Relaxed structures: Pnma ThS2(001) on I41/amd GdVO4(100)

3 cells of ThS2(001) on 2 of GdVO4(100), with [100] along [010]; the film is strained by −1.5% and −1.7% in the plane and +1.6% along its normal. The learned potential PET-MAD placed the film on the substrate, for up to three pairs of terminations. DFT then relaxed up to 6 Å on each side of the interface, with the rest of the substrate held and the rest of the film rigid, and the same atoms of each slab alone.

The strained slab of Pnma ThS2(001) alone (72 S and 36 Th atoms), relaxed in r2SCAN+rVV10:
108
Lattice="0 7.1589 0 -12.6334 0 0 0 0 40.32" pbc="T T F"
S -8.67 2.659 7.224
S -0.675 2.662 7.226
S -4.672 3.138 8.148
Th -10.988 2.464 8.524
Th -6.853 1.506 8.791
Th -2.491 1.505 8.792
S -10.987 5.264 8.78
S -6.896 5.851 8.806
S -2.447 5.852 8.805
S -9.191 0.878 10.118
S -0.152 0.878 10.118
S -4.672 0.62 10.321
Th -4.672 5.013 10.332
Th -8.902 5.369 10.688
Th -0.441 5.369 10.687
S -6.859 3.168 11.063
S -2.483 3.168 11.063
S -10.988 3.298 11.231
S -10.988 6.78 12.511
S -6.903 6.829 12.487
S -2.439 6.829 12.486
Th -4.671 1.609 12.94
Th -8.907 1.676 12.891
Th -0.436 1.676 12.891
S -8.882 4.455 13.324
S -4.67 4.455 13.324
S -0.459 4.455 13.324
S -10.988 2.423 14.569
S -6.777 2.423 14.569
S -2.566 2.423 14.569
Th -10.987 5.222 14.996
Th -6.776 5.222 14.996
Th -2.565 5.222 14.996
S -8.882 0.068 15.406
S -4.671 0.068 15.406
S -0.46 0.068 15.406
S -8.882 3.648 16.868
S -4.671 3.648 16.868
S -0.46 3.648 16.868
Th -10.988 1.643 17.279
Th -6.776 1.643 17.279
Th -2.565 1.643 17.279
S -10.988 6.004 17.704
S -6.777 6.004 17.704
S -2.566 6.004 17.704
S -8.882 0.876 18.95
S -4.671 0.876 18.95
S -0.46 0.876 18.95
Th -8.883 5.237 19.377
Th -4.671 5.237 19.377
Th -0.46 5.237 19.377
S -10.988 3.232 19.788
S -6.777 3.232 19.788
S -2.566 3.232 19.788
S -10.988 6.811 21.248
S -6.777 6.811 21.248
S -2.566 6.811 21.248
Th -8.883 1.657 21.659
Th -4.672 1.657 21.659
Th -0.461 1.657 21.659
S -8.882 4.455 22.085
S -4.67 4.455 22.085
S -0.459 4.455 22.085
S -10.988 2.423 23.331
S -6.777 2.423 23.331
S -2.566 2.423 23.331
Th -10.987 5.222 23.757
Th -6.776 5.222 23.757
Th -2.565 5.222 23.757
S -8.882 0.068 24.168
S -4.671 0.068 24.168
S -0.46 0.068 24.168
S -8.882 3.648 25.629
S -4.671 3.648 25.629
S -0.46 3.648 25.629
Th -10.988 1.643 26.04
Th -6.776 1.643 26.04
Th -2.565 1.643 26.04
S -10.988 6.004 26.466
S -6.777 6.004 26.466
S -2.566 6.004 26.466
S -8.882 0.876 27.712
S -4.671 0.876 27.712
S -0.46 0.876 27.712
Th -8.883 5.205 28.054
Th -4.672 5.205 28.054
Th -0.461 5.205 28.054
S -10.989 3.225 28.504
S -6.778 3.225 28.504
S -2.567 3.225 28.504
S -10.982 6.868 29.962
S -6.771 6.868 29.962
S -2.56 6.868 29.962
Th -8.878 1.653 30.565
Th -4.667 1.653 30.565
Th -0.455 1.653 30.565
S -8.875 4.378 30.687
S -4.664 4.378 30.687
S -0.453 4.378 30.687
Th -10.984 5.256 32.222
Th -6.773 5.256 32.222
Th -2.562 5.256 32.222
S -10.982 2.405 32.31
S -6.771 2.405 32.31
S -2.56 2.405 32.31
S -8.876 6.74 33.119
S -4.665 6.74 33.119
S -0.454 6.74 33.119
